Relaxed point defects in BaSb2O6 (P-31m)

Each is one defect in a periodic cell, named by the atoms that it adds and removes. Nearby atoms may have rearranged, and its site needn't be the most stable one. Unless it was free, the lattice is the bulk crystal's, which may come from another functional.

One interstitial H atom (Ba8HO48Sb16, charge +1), loosely relaxed in r2SCAN:
73
Lattice="-5.3231 -9.2199 0 -10.6462 0 0 0 0 -11.6144" pbc="T T T"
H -13.401 -9.219 -10.822
O -13.922 -9.218 -9.986
O -3.135 -0.002 -9.854
O -11.668 -7.493 -9.822
O -6.314 -7.397 -9.841
O -8.991 -6.447 -9.849
O -14.293 -6.341 -9.829
O -11.232 -4.661 -9.836
O -5.915 -4.559 -9.835
O -8.969 -2.873 -9.831
O -3.667 -2.779 -9.846
O -11.638 -1.826 -9.843
O -6.341 -1.723 -9.822
Sb -7.927 -7.686 -8.693
Sb -13.285 -7.6 -8.694
Sb -10.596 -6.181 -8.715
Sb -5.312 -6.101 -8.725
Sb -10.631 -3.118 -8.726
Sb -5.275 -3.038 -8.715
Sb -7.961 -1.615 -8.696
Sb -2.603 -1.537 -8.693
O -12.79 -9.218 -7.678
O -9.584 -7.485 -7.598
O -14.94 -7.446 -7.634
O -12.219 -6.401 -7.559
O -6.933 -6.358 -7.593
O -9.981 -4.634 -7.612
O -4.666 -4.586 -7.609
O -12.253 -2.865 -7.592
O -6.898 -2.815 -7.559
O -9.616 -1.77 -7.636
O -4.259 -1.739 -7.597
O -1.97 -0.001 -7.591
Ba -15.918 -9.219 -5.773
Ba -7.988 -4.597 -5.77
Ba -2.671 -4.621 -5.771
Ba -5.398 -0.001 -5.792
O -8.66 -9.217 -4.058
O -6.384 -7.467 -4.031
O -11.695 -7.437 -3.981
O -9.058 -6.361 -4.038
O -3.711 -6.423 -3.997
O -11.29 -4.573 -4.01
O -5.961 -4.644 -4.012
O -3.732 -2.854 -4.038
O -9.036 -2.797 -3.997
O -6.372 -1.785 -3.982
O -1.06 -1.747 -4.029
O -8.564 -0.001 -3.969
Sb -8.042 -7.673 -2.946
Sb -5.348 -6.184 -2.891
Sb -10.685 -6.107 -2.893
Sb -5.359 -3.111 -2.893
Sb -10.673 -3.034 -2.891
Sb -2.72 -1.541 -2.945
Sb -13.319 -7.686 -2.839
Sb -7.995 -1.536 -2.839
O -7.533 -9.217 -1.789
O -4.333 -7.478 -1.752
O -9.644 -7.39 -1.788
O -12.312 -6.357 -1.756
O -6.984 -6.44 -1.783
O -10.077 -4.575 -1.77
O -4.747 -4.643 -1.772
O -6.988 -2.866 -1.757
O -1.661 -2.773 -1.78
O -4.323 -1.824 -1.788
O -9.653 -1.745 -1.751
O -7.395 -0.001 -1.674
Ba -0.283 -0.002 -0.072
Ba -10.427 -9.215 -0.033
Ba -7.989 -4.67 -0.025
Ba -2.66 -4.548 -0.024

One interstitial H atom (Ba8HO48Sb16, charge -1), loosely relaxed in r2SCAN:
73
Lattice="-5.3231 -9.2199 0 -10.6462 0 0 0 0 -11.6144" pbc="T T T"
Ba -2.745 -4.56 -11.584
Ba -10.558 -0.073 -11.552
Ba -5.376 -0.058 -11.572
Ba -7.976 -4.531 -11.531
O -9.355 -2.545 -10.203
O -11.335 -4.664 -9.88
O -1.187 -1.779 -9.945
O -8.499 -0.069 -9.854
O -8.671 -9.168 -9.789
O -11.654 -7.495 -9.803
O -6.359 -7.408 -9.84
O -14.319 -6.434 -9.828
O -9.024 -6.346 -9.821
O -3.735 -2.814 -9.764
O -5.903 -4.574 -9.734
O -6.299 -1.814 -9.738
Sb -10.709 -3.056 -8.869
Sb -13.312 -7.771 -8.705
Sb -7.988 -7.639 -8.707
Sb -10.68 -6.153 -8.712
Sb -5.297 -6.149 -8.697
H -8.002 -3.459 -8.687
Sb -8.001 -1.712 -8.705
Sb -2.672 -1.492 -8.711
Sb -5.283 -3.053 -8.538
O -10.086 -4.574 -7.671
O -12.267 -2.824 -7.656
O -9.709 -1.802 -7.675
O -7.307 -9.174 -7.632
O -14.965 -7.487 -7.604
O -9.615 -7.41 -7.57
O -12.301 -6.443 -7.578
O -6.949 -6.356 -7.584
O -7.491 -0.075 -7.558
O -4.646 -4.657 -7.529
O -4.158 -1.764 -7.477
O -6.627 -2.546 -7.199
Ba -8.005 -4.538 -5.878
Ba -5.431 -0.072 -5.859
Ba -13.237 -4.568 -5.825
Ba -10.617 -0.042 -5.838
O -13.912 -9.19 -4.023
O -6.349 -7.47 -4.014
O -11.683 -7.431 -4.013
O -8.998 -6.388 -4.013
O -3.705 -6.344 -4.012
O -11.22 -4.619 -4.034
O -5.988 -4.599 -4.001
O -3.706 -2.858 -4.004
O -9.004 -2.804 -4.035
O -11.69 -1.811 -4.045
O -6.345 -1.746 -3.979
O -3.298 -0.023 -4.015
Sb -7.994 -7.707 -2.899
Sb -13.322 -7.643 -2.896
Sb -10.632 -6.153 -2.894
Sb -5.36 -6.146 -2.9
Sb -10.638 -3.082 -2.911
Sb -5.343 -3.072 -2.885
Sb -2.666 -1.554 -2.902
Sb -7.994 -1.505 -2.896
O -12.734 -9.187 -1.765
O -9.642 -7.483 -1.785
O -4.314 -7.426 -1.779
O -6.997 -6.382 -1.785
O -12.288 -6.344 -1.784
O -10 -4.608 -1.792
O -4.766 -4.613 -1.761
O -12.279 -2.861 -1.797
O -6.971 -2.791 -1.751
O -9.64 -1.758 -1.811
O -4.286 -1.806 -1.754
O -2.031 -0.022 -1.79
